Relaxed point defects in SiGaTe (P-3m1)

Each is one defect in a periodic cell, named by the atoms that it adds and removes. Nearby atoms may have rearranged, and its site needn't be the most stable one. Unless it was free, the lattice is the bulk crystal's, which may come from another functional.

Ga in place of one Te atom (Ga29Si28Te27, charge +3), loosely relaxed in r2SCAN+rVV10:
84
Lattice="-7.9644 -6.8974 0 1.9911 -10.346 0 -1.9911 -3.4487 23.2886" pbc="T T T"
Si -5.988 -17.224 1.143
Si -3.997 -6.901 1.143
Si -0.003 -6.869 1.149
Si -2.026 -3.427 1.134
Si -3.992 -13.785 1.171
Si -5.993 -10.323 1.18
Si -1.997 -10.33 1.183
Si -5.978 -14.932 1.865
Si -3.987 -11.484 1.87
Si 0.004 -11.487 1.864
Si -5.982 -8.028 1.871
Si -1.989 -8.028 1.856
Si -3.984 -4.6 1.855
Si -0.016 -4.579 1.858
Ga -5.982 -14.925 4.266
Ga -3.987 -11.484 4.267
Ga 0.002 -11.489 4.262
Ga -5.987 -8.023 4.267
Ga -1.986 -8.024 4.268
Ga -3.992 -4.603 4.262
Ga -0.015 -4.58 4.265
Te -5.977 -12.63 5.549
Te -1.988 -12.643 5.534
Te -3.977 -9.179 5.538
Te 0.004 -9.193 5.548
Te -7.96 -9.187 5.558
Te -5.975 -5.735 5.557
Te -1.991 -5.735 5.556
Te -5.95 -14.946 9.241
Te -7.94 -11.497 9.226
Te 0.017 -11.503 9.224
Te -1.968 -8.051 9.238
Te -3.962 -4.613 9.226
Te -3.945 -11.483 9.271
Te -5.95 -8.075 9.266
Ga -5.964 -17.248 10.506
Ga -3.955 -13.793 10.509
Ga -1.94 -10.331 10.54
Ga -3.977 -6.902 10.524
Ga 0.014 -6.889 10.512
Ga -1.982 -3.457 10.519
Ga -5.968 -10.381 10.556
Ga -5.963 -17.29 12.921
Ga -7.965 -13.797 12.932
Ga -3.941 -13.767 12.923
Ga -3.872 -6.955 12.947
Ga -1.982 -3.463 12.935
Ga -2.001 -10.385 12.977
Ga -5.97 -10.313 12.988
Te -3.968 -16.099 14.183
Te -5.964 -12.691 14.253
Te -1.977 -12.663 14.278
Te -7.981 -9.204 14.279
Te -3.97 -9.213 14.295
Te 0.05 -9.183 14.258
Te -1.968 -5.749 14.275
Ga -5.782 -15.084 16.378
Te -2.06 -14.873 17.648
Te 0.041 -11.446 17.646
Te -7.94 -11.59 17.672
Te -4.077 -11.548 17.651
Te -1.976 -8.083 17.65
Te -6.045 -7.937 17.662
Ga -4.213 -15.868 18.924
Ga -8.039 -16.123 19.044
Ga -5.974 -12.795 18.995
Ga -2.018 -12.587 18.953
Ga -7.942 -9.205 18.959
Ga -4.06 -9.188 18.951
Ga -2.049 -5.753 18.954
Si -2.009 -12.62 21.344
Si -7.992 -9.198 21.347
Si -4.015 -9.184 21.34
Si -2.032 -5.733 21.342
Si -7.957 -16.058 21.443
Si -4.048 -16.044 21.368
Si -5.997 -12.681 21.419
Si -5.99 -10.346 22.041
Si -2.012 -10.332 22.048
Si -4.015 -6.882 22.028
Si -5.979 -17.248 22.089
Si -7.999 -13.771 22.105
Si -3.983 -13.774 22.104
Si -2.01 -3.439 22.066

Ga in place of one Te atom (Ga29Si28Te27, charge -1), loosely relaxed in r2SCAN+rVV10:
84
Lattice="-7.9644 -6.8974 0 1.9911 -10.346 0 -1.9911 -3.4487 23.2886" pbc="T T T"
Si -5.977 -17.236 1.184
Si -3.987 -13.791 1.186
Si -5.977 -10.339 1.189
Si -1.996 -10.341 1.19
Si -3.985 -6.893 1.186
Si -0.004 -6.892 1.186
Si -1.994 -3.444 1.194
Si -5.966 -14.943 1.918
Si -3.977 -11.497 1.92
Si 0.009 -11.492 1.921
Si -5.966 -8.042 1.92
Si -1.982 -8.047 1.922
Si -3.976 -4.6 1.921
Si 0.012 -4.599 1.923
Ga -5.972 -14.931 4.308
Ga -3.983 -11.483 4.311
Ga 0.003 -11.475 4.313
Ga -5.975 -8.026 4.311
Ga -1.983 -8.032 4.313
Ga -3.99 -4.582 4.312
Ga 0.007 -4.587 4.315
Te -5.957 -12.646 5.624
Te -1.981 -12.633 5.601
Te -7.954 -9.183 5.603
Te -3.971 -9.182 5.597
Te 0.022 -9.183 5.626
Te -5.97 -5.733 5.627
Te -1.983 -5.733 5.599
Te -3.942 -11.469 9.118
Te -0.037 -11.531 9.107
Te -7.949 -11.444 9.09
Te -5.962 -8.08 9.131
Te -2.007 -8.021 9.101
Te -3.927 -4.621 9.111
Ga -5.978 -14.947 9.727
Ga -6.006 -17.224 10.302
Ga -3.995 -13.809 10.28
Ga 0.02 -6.883 10.316
Ga -5.959 -10.369 10.415
Ga -1.976 -10.303 10.411
Ga -4.004 -6.897 10.413
Ga -1.979 -3.457 10.428
Ga -3.95 -13.779 12.73
Ga -5.989 -17.302 12.752
Ga -8.026 -13.759 12.76
Ga -5.974 -10.374 12.836
Ga -1.958 -10.336 12.831
Ga -3.975 -6.895 12.833
Ga -1.981 -3.466 12.858
Te -4.012 -16.088 14.061
Te -5.985 -12.681 14.094
Te -1.992 -12.63 14.134
Te -3.984 -9.205 14.119
Te 0.015 -9.173 14.107
Te -7.963 -9.221 14.168
Te -2.028 -5.747 14.196
Te -5.98 -14.956 17.691
Te -2.01 -14.952 17.698
Te -7.973 -11.509 17.694
Te -3.994 -11.508 17.694
Te -0.012 -11.505 17.691
Te -5.984 -8.058 17.692
Te -2.002 -8.061 17.695
Ga -7.962 -16.108 18.99
Ga -3.986 -16.113 18.996
Ga -5.973 -12.664 18.993
Ga -1.993 -12.656 18.993
Ga -7.967 -9.211 18.989
Ga -3.984 -9.211 18.991
Ga -1.994 -5.761 18.988
Si -7.975 -16.092 21.382
Si -3.991 -16.094 21.386
Si -5.982 -12.645 21.383
Si -2.001 -12.644 21.384
Si -7.974 -9.196 21.381
Si -3.992 -9.194 21.383
Si -2 -5.749 21.381
Si -5.972 -17.247 22.115
Si -7.961 -13.798 22.118
Si -3.98 -13.8 22.119
Si -5.971 -10.35 22.115
Si -1.99 -10.349 22.116
Si -3.979 -6.9 22.122
Si -1.989 -3.454 22.113

Ga in place of one Te atom (Ga29Si28Te27, charge -3), loosely relaxed in r2SCAN+rVV10:
84
Lattice="-7.9644 -6.8974 0 1.9911 -10.346 0 -1.9911 -3.4487 23.2886" pbc="T T T"
Si -5.972 -17.245 1.09
Si -3.981 -13.792 1.08
Si -5.968 -10.353 1.075
Si -1.992 -10.347 1.076
Si -3.982 -6.905 1.07
Si 0.004 -6.896 1.066
Si -1.993 -3.452 1.073
Si -5.96 -14.946 1.813
Si -3.967 -11.5 1.822
Si 0.01 -11.505 1.813
Si -5.958 -8.057 1.813
Si -1.976 -8.051 1.809
Si -3.97 -4.607 1.81
Si 0.012 -4.605 1.812
Ga -5.972 -14.931 4.198
Ga -3.977 -11.489 4.209
Ga 0.003 -11.491 4.199
Ga -5.971 -8.041 4.201
Ga -1.992 -8.04 4.198
Ga -3.978 -4.586 4.199
Ga 0.004 -4.586 4.202
Te -5.959 -12.642 5.528
Te -1.974 -12.639 5.53
Te -7.952 -9.188 5.53
Te -3.973 -9.193 5.53
Te 0.016 -9.195 5.519
Te -5.962 -5.743 5.519
Te -1.978 -5.745 5.523
Te -1.967 -8.027 9.237
Te -5.967 -14.919 9.317
Te -7.98 -11.494 9.282
Te -3.982 -11.506 9.299
Te 0.039 -11.451 9.317
Te -5.987 -8.004 9.288
Te -3.999 -4.551 9.291
Ga -5.99 -10.318 10.579
Ga -2.004 -10.305 10.594
Ga -3.964 -6.872 10.595
Ga -0.019 -6.887 10.635
Ga -2.002 -3.418 10.602
Ga -5.959 -17.193 10.676
Ga -4.001 -13.786 10.677
Ga -5.996 -10.357 12.991
Ga -1.985 -10.251 13.013
Ga -4.087 -6.823 13.018
Ga -2.019 -3.427 13.014
Ga -5.981 -17.169 13.108
Ga -7.993 -13.786 13.071
Ga -4.027 -13.783 13.108
Te -2.011 -12.581 14.288
Te -7.995 -9.177 14.288
Te -4.035 -9.162 14.273
Te -2.048 -5.72 14.304
Te -6.034 -12.596 14.374
Te -0.038 -9.161 14.419
Te -4.034 -16.041 14.486
Ga -5.966 -14.979 17.196
Te -2.03 -15.012 17.716
Te -7.949 -11.515 17.723
Te -3.993 -11.521 17.697
Te -0.028 -11.515 17.693
Te -5.983 -8.075 17.706
Te -1.993 -8.073 17.711
Ga -7.618 -15.936 18.76
Ga -4.336 -15.939 18.799
Ga -5.954 -13.077 18.775
Ga -1.992 -12.695 18.913
Ga -7.98 -9.215 18.921
Ga -3.98 -9.228 18.924
Ga -1.984 -5.769 18.921
Si -7.951 -16.096 21.202
Si -3.993 -16.101 21.222
Si -5.973 -12.673 21.209
Si -2.003 -12.66 21.307
Si -7.967 -9.192 21.313
Si -3.986 -9.209 21.309
Si -1.984 -5.767 21.312
Si -5.964 -17.232 22.013
Si -7.931 -13.823 22.005
Si -3.991 -13.821 22.008
Si -5.968 -10.386 21.996
Si -1.959 -10.347 21.99
Si -3.989 -6.902 22.002
Si -1.982 -3.463 22.021

Ga in place of one Te atom (Ga29Si28Te27, charge +2, atomic moments summing to 0.6 μB), loosely relaxed in r2SCAN+rVV10:
84
Lattice="-7.9644 -6.8974 0 1.9911 -10.346 0 -1.9911 -3.4487 23.2886" pbc="T T T"
Si -5.985 -17.224 1.17
Si -3.987 -13.783 1.184
Si -5.989 -10.321 1.194
Si -1.99 -10.326 1.212
Si -3.991 -6.892 1.165
Si -0.003 -6.866 1.172
Si -2.017 -3.426 1.156
Si -5.973 -14.929 1.889
Si -3.983 -11.481 1.895
Si 0.008 -11.486 1.902
Si -5.975 -8.026 1.897
Si -1.985 -8.025 1.887
Si -3.98 -4.594 1.884
Si -0.01 -4.576 1.886
Ga -5.978 -14.92 4.283
Ga -3.985 -11.477 4.286
Ga -0.002 -11.481 4.293
Ga -5.979 -8.018 4.289
Ga -1.986 -8.016 4.285
Ga -3.994 -4.592 4.28
Ga -0.014 -4.57 4.281
Te -5.977 -12.623 5.569
Te -1.991 -12.637 5.569
Te -7.956 -9.179 5.582
Te -3.973 -9.174 5.564
Te 0.005 -9.181 5.571
Te -5.974 -5.729 5.584
Te -1.99 -5.726 5.576
Te -5.959 -14.955 9.183
Te -7.933 -11.492 9.185
Te -3.963 -11.486 9.191
Te 0.007 -11.51 9.183
Te -5.941 -8.066 9.215
Te -1.98 -8.055 9.199
Te -3.947 -4.613 9.189
Ga -3.961 -13.795 10.444
Ga -5.968 -17.258 10.457
Ga -5.961 -10.369 10.514
Ga -1.97 -10.345 10.491
Ga -3.976 -6.897 10.507
Ga 0.007 -6.89 10.46
Ga -1.972 -3.457 10.488
Ga -5.973 -17.293 12.87
Ga -7.968 -13.797 12.874
Ga -3.948 -13.78 12.856
Ga -2.039 -10.395 12.914
Ga -5.968 -10.303 12.941
Ga -3.881 -6.955 12.929
Ga -1.981 -3.463 12.905
Te -3.977 -16.1 14.143
Te -5.962 -12.679 14.18
Te -1.992 -12.67 14.226
Te -7.981 -9.202 14.241
Te -0.007 -9.205 14.167
Te -1.965 -5.749 14.241
Te -3.978 -9.212 14.276
Ga -5.863 -15.111 16.328
Te 0.057 -11.473 17.649
Te -2.064 -14.882 17.687
Te -7.857 -11.642 17.737
Te -4.07 -11.537 17.682
Te -1.979 -8.094 17.667
Te -6.073 -7.862 17.715
Ga -4.315 -15.718 18.964
Ga -5.859 -12.926 19.035
Ga -2.008 -12.589 18.974
Ga -7.914 -9.235 18.98
Ga -4.093 -9.168 18.966
Ga -2.027 -5.748 18.967
Ga -8.118 -16.207 19.084
Si -4.025 -16.046 21.374
Si -5.977 -12.67 21.435
Si -2.004 -12.623 21.368
Si -7.982 -9.199 21.367
Si -4.01 -9.176 21.356
Si -2.022 -5.732 21.356
Si -7.948 -16.061 21.464
Si -5.96 -17.246 22.108
Si -7.984 -13.765 22.123
Si -3.974 -13.782 22.143
Si -5.98 -10.347 22.074
Si -2.008 -10.332 22.079
Si -4.005 -6.877 22.063
Si -2 -3.439 22.096

Si in place of one Ga atom (Ga27Si29Te28, charge -1), loosely relaxed in r2SCAN+rVV10:
84
Lattice="-7.9644 -6.8974 0 1.9911 -10.346 0 -1.9911 -3.4487 23.2886" pbc="T T T"
Si -5.973 -17.22 1.178
Si -3.981 -13.775 1.173
Si -5.972 -10.326 1.174
Si -1.988 -10.324 1.174
Si -3.983 -6.874 1.174
Si 0.001 -6.878 1.174
Si -1.99 -3.43 1.174
Si -5.96 -14.923 1.91
Si -3.966 -11.477 1.895
Si 0.014 -11.479 1.9
Si -5.961 -8.027 1.9
Si -1.98 -8.028 1.901
Si -3.97 -4.577 1.906
Si 0.012 -4.58 1.897
Ga -5.97 -14.881 4.306
Ga -3.978 -11.439 4.287
Ga 0.001 -11.444 4.289
Ga -5.973 -7.99 4.29
Ga -1.995 -7.993 4.291
Ga -3.97 -4.537 4.299
Ga 0.003 -4.538 4.288
Te -5.959 -12.57 5.591
Te -1.98 -12.584 5.602
Te -7.955 -9.136 5.591
Te -3.976 -9.14 5.592
Te 0.002 -9.149 5.584
Te -5.948 -5.693 5.592
Te -1.973 -5.696 5.593
Te -5.967 -14.781 8.716
Te -7.948 -11.381 9.127
Te -2.027 -7.982 9.115
Te -4.029 -11.339 9.213
Te 0.116 -11.319 9.236
Te -6.069 -7.875 9.207
Te -3.901 -4.432 9.226
Ga -4.115 -13.754 10.308
Ga 0.083 -6.876 10.294
Ga -3.991 -6.783 10.449
Si -5.968 -16.896 10.501
Ga -6.066 -10.183 10.55
Ga -1.995 -10.247 10.48
Ga -1.871 -3.293 10.555
Ga -7.879 -14.027 12.733
Ga -4.083 -14.025 12.721
Ga -5.973 -17.683 12.841
Ga -1.981 -10.446 12.88
Ga -4.001 -6.995 12.852
Ga -6.062 -10.42 12.978
Ga -1.881 -3.544 12.965
Te -2.071 -12.828 14.016
Te -4.038 -16.253 14.122
Te -5.981 -12.804 14.108
Te 0.044 -9.368 14.142
Te -1.929 -5.942 14.06
Te -3.993 -9.292 14.166
Te -7.984 -9.439 14.527
Te -5.982 -14.982 17.692
Te -1.999 -14.989 17.675
Te -7.975 -11.561 17.704
Te -3.994 -11.54 17.689
Te -0.017 -11.538 17.689
Te -5.98 -8.082 17.701
Te -2.002 -8.085 17.691
Ga -7.965 -16.134 18.988
Ga -3.981 -16.127 18.989
Ga -5.969 -12.691 19
Ga -1.994 -12.695 18.985
Ga -7.967 -9.249 18.982
Ga -3.978 -9.241 18.989
Ga -2.001 -5.79 18.999
Si -7.975 -16.096 21.379
Si -3.993 -16.096 21.38
Si -5.98 -12.648 21.389
Si -2 -12.649 21.376
Si -7.976 -9.2 21.375
Si -3.991 -9.199 21.38
Si -2.004 -5.751 21.389
Si -5.972 -17.249 22.103
Si -7.961 -13.799 22.109
Si -3.978 -13.799 22.11
Si -1.988 -10.352 22.106
Si -5.972 -10.348 22.106
Si -3.982 -6.903 22.11
Si -1.989 -3.452 22.109

Si in place of one Te atom (Ga28Si29Te27, charge -2), relaxed in r2SCAN+rVV10:
84
Lattice="-7.9644 -6.8974 0 1.9911 -10.346 0 -1.9911 -3.4487 23.2886" pbc="T T T"
Si -5.973 -17.246 1.123
Si -3.983 -13.796 1.115
Si -5.971 -10.351 1.114
Si -1.992 -10.346 1.115
Si -3.982 -6.904 1.11
Si 0.004 -6.896 1.111
Si -1.996 -3.448 1.113
Si -1.976 -8.051 1.848
Si -3.972 -4.607 1.848
Si 0.011 -4.602 1.848
Si -5.961 -14.948 1.853
Si -3.969 -11.503 1.856
Si 0.009 -11.501 1.853
Si -5.959 -8.057 1.851
Ga -5.97 -14.932 4.241
Ga -3.976 -11.487 4.244
Ga 0.003 -11.488 4.241
Ga -5.968 -8.042 4.24
Ga -1.989 -8.038 4.237
Ga -3.98 -4.589 4.238
Ga 0.002 -4.585 4.238
Te -5.961 -12.638 5.557
Te -1.976 -12.642 5.562
Te -7.952 -9.19 5.561
Te -3.969 -9.19 5.563
Te 0.014 -9.192 5.555
Te -5.96 -5.744 5.556
Te -1.979 -5.744 5.554
Te -5.966 -14.926 9.246
Te -7.965 -11.49 9.226
Te -3.976 -11.491 9.226
Te 0.021 -11.475 9.237
Te -5.966 -8.029 9.23
Te -1.982 -8.031 9.226
Te -3.988 -4.573 9.232
Ga -5.98 -10.33 10.53
Ga -1.997 -10.329 10.536
Ga -3.983 -6.873 10.54
Ga -1.997 -3.43 10.54
Ga -5.968 -17.22 10.565
Ga -3.993 -13.776 10.572
Ga -0.006 -6.882 10.561
Ga -5.974 -10.361 12.943
Ga -1.977 -10.319 12.95
Ga -5.968 -17.218 12.989
Ga -7.959 -13.804 12.985
Ga -3.996 -13.795 12.996
Ga -4.012 -6.878 12.955
Ga -1.995 -3.443 12.956
Te -2.001 -12.621 14.245
Te -7.974 -9.192 14.241
Te -4 -9.19 14.231
Te -2.012 -5.744 14.244
Te -3.992 -16.083 14.308
Te -5.994 -12.626 14.288
Te -0.016 -9.196 14.297
Si -5.981 -14.964 17.532
Te -2.032 -14.98 17.708
Te -7.96 -11.53 17.713
Te -4.01 -11.527 17.709
Te 0.002 -11.499 17.701
Te -5.982 -8.053 17.714
Te -1.984 -8.082 17.716
Ga -7.688 -15.963 18.851
Ga -4.264 -15.958 18.861
Ga -5.97 -12.991 18.858
Ga -1.981 -12.667 18.934
Ga -7.962 -9.231 18.945
Ga -2.003 -5.771 18.941
Ga -3.983 -9.224 18.954
Si -7.966 -16.1 21.265
Si -3.995 -16.097 21.269
Si -5.979 -12.659 21.268
Si -2.003 -12.656 21.33
Si -7.971 -9.196 21.338
Si -3.988 -9.203 21.341
Si -1.99 -5.765 21.335
Si -5.969 -17.238 22.045
Si -7.941 -13.818 22.043
Si -3.99 -13.814 22.045
Si -5.969 -10.373 22.037
Si -1.971 -10.352 22.036
Si -3.99 -6.898 22.04
Si -1.986 -3.463 22.052

Si in place of one Te atom (Ga28Si29Te27, charge -1, atomic moments summing to 0.4 μB), relaxed in r2SCAN+rVV10:
84
Lattice="-7.9644 -6.8974 0 1.9911 -10.346 0 -1.9911 -3.4487 23.2886" pbc="T T T"
Si -5.973 -17.244 1.118
Si -3.983 -13.792 1.105
Si -5.971 -10.35 1.104
Si -1.993 -10.351 1.106
Si -3.983 -6.9 1.111
Si 0.001 -6.899 1.111
Si -1.992 -3.45 1.115
Si -5.96 -14.947 1.844
Si -3.97 -11.502 1.844
Si 0.011 -11.502 1.844
Si -5.96 -8.056 1.842
Si -1.979 -8.056 1.839
Si -3.973 -4.604 1.841
Si 0.014 -4.604 1.842
Ga -5.968 -14.936 4.235
Ga -3.981 -11.489 4.234
Ga 0.006 -11.488 4.234
Ga -5.969 -8.045 4.232
Ga -1.985 -8.044 4.229
Ga -3.977 -4.59 4.231
Ga 0.004 -4.588 4.233
Te -5.962 -12.641 5.547
Te -1.976 -12.641 5.541
Te -7.951 -9.192 5.549
Te -3.968 -9.193 5.544
Te 0.015 -9.194 5.547
Te -5.957 -5.748 5.541
Te -1.977 -5.748 5.541
Te -5.971 -14.929 9.23
Te -7.958 -11.483 9.224
Te 0.013 -11.475 9.235
Te -3.983 -4.581 9.228
Te -3.97 -11.481 9.257
Te -5.971 -8.039 9.253
Te -1.994 -8.021 9.253
Ga -1.995 -3.431 10.535
Ga -5.978 -17.217 10.554
Ga -3.993 -13.786 10.55
Ga -5.985 -10.339 10.555
Ga -1.983 -10.321 10.555
Ga -4 -6.865 10.556
Ga 0 -6.875 10.551
Ga -5.968 -17.226 12.972
Ga -7.961 -13.796 12.97
Ga -3.99 -13.79 12.968
Ga -5.972 -10.346 12.97
Ga -1.982 -10.326 12.971
Ga -3.995 -6.884 12.972
Ga -1.992 -3.442 12.95
Te -2.004 -12.633 14.245
Te -7.98 -9.188 14.249
Te -3.998 -16.074 14.286
Te -5.988 -12.639 14.277
Te -3.992 -9.186 14.259
Te -0.001 -9.187 14.287
Te -2.003 -5.736 14.25
Te -2.005 -14.975 17.669
Te -7.972 -11.511 17.678
Te -3.989 -11.511 17.672
Te -0.014 -11.52 17.664
Te -5.982 -8.075 17.675
Te -2.008 -8.072 17.678
Si -5.984 -14.967 17.927
Ga -7.849 -16.058 18.866
Ga -4.107 -16.052 18.872
Ga -5.967 -12.81 18.87
Ga -1.989 -12.675 18.933
Ga -7.969 -9.218 18.939
Ga -1.993 -5.771 18.936
Ga -3.985 -9.221 18.951
Si -7.976 -16.103 21.28
Si -3.985 -16.105 21.285
Si -2.003 -12.657 21.324
Si -5.978 -12.648 21.282
Si -7.973 -9.196 21.328
Si -3.99 -9.203 21.335
Si -1.993 -5.758 21.326
Si -5.97 -17.241 22.033
Si -7.947 -13.812 22.03
Si -3.988 -13.815 22.033
Si -5.971 -10.363 22.04
Si -1.981 -10.358 22.039
Si -3.98 -6.903 22.044
Si -1.986 -3.46 22.047

Te in place of one Ga atom (Ga27Si28Te29, charge +1), relaxed in r2SCAN+rVV10:
84
Lattice="-7.9644 -6.8974 0 1.9911 -10.346 0 -1.9911 -3.4487 23.2886" pbc="T T T"
Si -5.958 -17.237 1.197
Si -3.968 -13.791 1.197
Si -5.956 -10.343 1.211
Si -1.974 -10.342 1.202
Si -3.97 -6.894 1.199
Si 0.013 -6.891 1.193
Si -1.975 -3.444 1.201
Si -5.949 -14.943 1.912
Si -3.947 -11.501 1.921
Si 0.028 -11.496 1.915
Si -5.947 -8.047 1.922
Si -1.965 -8.047 1.912
Si -3.956 -4.596 1.913
Si 0.029 -4.603 1.922
Ga -5.948 -14.936 4.294
Ga -3.962 -11.513 4.326
Ga 0.029 -11.483 4.299
Ga -5.946 -8.047 4.307
Ga -1.955 -8.044 4.299
Ga -3.953 -4.622 4.305
Ga 0.021 -4.613 4.309
Te -5.942 -12.664 5.627
Te -1.941 -12.659 5.596
Te -7.934 -9.21 5.583
Te -3.934 -9.205 5.59
Te 0.041 -9.19 5.596
Te -1.958 -5.762 5.612
Te -5.946 -5.744 5.596
Te -5.755 -8.237 8.704
Te -0.179 -11.634 8.773
Te -7.946 -11.648 9.105
Te -1.976 -8.16 9.108
Te -4.004 -4.73 9.071
Te -4.017 -11.686 9.178
Te -5.95 -15.196 9.282
Ga -5.987 -10.339 10.293
Ga -4.078 -7.046 10.316
Ga -2.023 -3.496 10.262
Ga -1.971 -10.475 10.369
Ga -3.925 -13.959 10.513
Ga -0.04 -7.038 10.468
Te -6.032 -17.57 10.793
Ga -6.016 -10.263 12.721
Ga -4.094 -6.929 12.75
Ga -2.019 -3.358 12.697
Ga -1.964 -10.345 12.809
Ga -8.004 -13.828 12.868
Ga -3.978 -13.818 12.918
Ga -6.068 -17.064 13.368
Te -2.089 -5.685 13.958
Te -6.022 -12.577 14.054
Te -1.982 -12.619 14.133
Te -4.017 -9.211 14.071
Te -8.015 -9.234 14.164
Te -3.905 -16.052 14.333
Te -0.209 -9.093 14.382
Te -5.975 -14.934 17.72
Te -1.991 -14.941 17.73
Te -7.982 -11.499 17.709
Te -3.991 -11.497 17.708
Te -0.01 -11.498 17.722
Te -5.985 -8.051 17.718
Te -2.016 -8.034 17.735
Ga -7.966 -16.094 19.006
Ga -3.975 -16.1 19.014
Ga -5.976 -12.634 19.012
Ga -1.998 -12.644 19.018
Ga -7.965 -9.205 19.013
Ga -3.988 -9.207 19.02
Ga -1.984 -5.747 19.034
Si -7.963 -16.086 21.402
Si -3.978 -16.088 21.405
Si -5.973 -12.639 21.405
Si -1.99 -12.64 21.409
Si -7.964 -9.191 21.405
Si -3.985 -9.192 21.407
Si -1.986 -5.744 21.42
Si -5.959 -17.24 22.119
Si -7.944 -13.797 22.135
Si -3.971 -13.794 22.125
Si -5.963 -10.343 22.127
Si -1.979 -10.345 22.122
Si -3.968 -6.899 22.13
Si -1.976 -3.448 22.128

Te in place of one Ga atom (Ga27Si28Te29, charge -1), loosely relaxed in r2SCAN+rVV10:
84
Lattice="-7.9644 -6.8974 0 1.9911 -10.346 0 -1.9911 -3.4487 23.2886" pbc="T T T"
Si -5.946 -17.244 1.191
Si -3.954 -13.806 1.169
Si -5.945 -10.354 1.179
Si -1.96 -10.349 1.167
Si -3.96 -6.904 1.191
Si 0.031 -6.903 1.167
Si -1.969 -3.455 1.172
Si -5.933 -14.946 1.916
Si -3.934 -11.511 1.88
Si 0.037 -11.506 1.897
Si -5.936 -8.061 1.919
Si -1.945 -8.053 1.893
Si -3.942 -4.606 1.912
Si 0.034 -4.609 1.891
Ga -5.924 -14.911 4.308
Ga -3.935 -11.485 4.257
Ga 0.036 -11.486 4.279
Ga -5.927 -8.05 4.309
Ga -1.943 -8.048 4.276
Ga -3.931 -4.591 4.3
Ga 0.042 -4.589 4.273
Te -5.915 -12.596 5.574
Te -1.94 -12.632 5.584
Te -7.932 -9.198 5.58
Te -3.905 -9.212 5.565
Te 0.057 -9.196 5.579
Te -1.93 -5.754 5.577
Te -5.914 -5.741 5.585
Te -5.87 -8.148 8.629
Te -5.922 -14.805 8.702
Te -1.96 -8.083 9.095
Te -7.964 -11.508 9.175
Te -3.914 -4.533 9.155
Te -3.84 -11.516 9.304
Te 0.328 -11.279 9.484
Ga -4.121 -6.985 10.165
Ga -4.113 -13.934 10.314
Ga -5.954 -10.179 10.269
Ga 0.151 -7.043 10.258
Ga -1.922 -3.379 10.479
Ga -1.901 -10.262 10.561
Te -5.625 -17.305 11.247
Ga -4.303 -7.023 12.625
Ga -8.02 -13.968 12.694
Ga -4.175 -13.948 12.746
Ga -6.151 -10.29 12.72
Ga -2.074 -3.485 12.87
Ga -2.092 -10.323 12.963
Ga -6.277 -17.392 13.683
Te -2.186 -5.911 13.863
Te -6.126 -12.664 13.994
Te -2.165 -12.727 14.056
Te -4.187 -9.216 14.129
Te -4.04 -16.12 14.314
Te -8.097 -9.509 14.465
Te -0.299 -9.078 14.482
Te -5.978 -14.965 17.699
Te -1.981 -14.975 17.698
Te -7.974 -11.56 17.722
Te -3.994 -11.522 17.693
Te -0.011 -11.518 17.705
Te -5.988 -8.083 17.708
Te -2.027 -8.058 17.739
Ga -7.968 -16.113 18.994
Ga -3.974 -16.124 18.989
Ga -5.961 -12.679 19.009
Ga -1.992 -12.681 18.99
Ga -7.969 -9.247 18.992
Ga -3.994 -9.239 19.014
Ga -1.994 -5.773 19.036
Si -7.953 -16.107 21.38
Si -3.972 -16.107 21.376
Si -5.96 -12.66 21.392
Si -1.979 -12.66 21.377
Si -7.958 -9.218 21.38
Si -3.98 -9.218 21.395
Si -1.984 -5.759 21.41
Si -5.949 -17.267 22.102
Si -7.939 -13.814 22.115
Si -3.955 -13.812 22.106
Si -5.957 -10.367 22.125
Si -1.966 -10.366 22.102
Si -3.965 -6.919 22.11
Si -1.969 -3.463 22.124
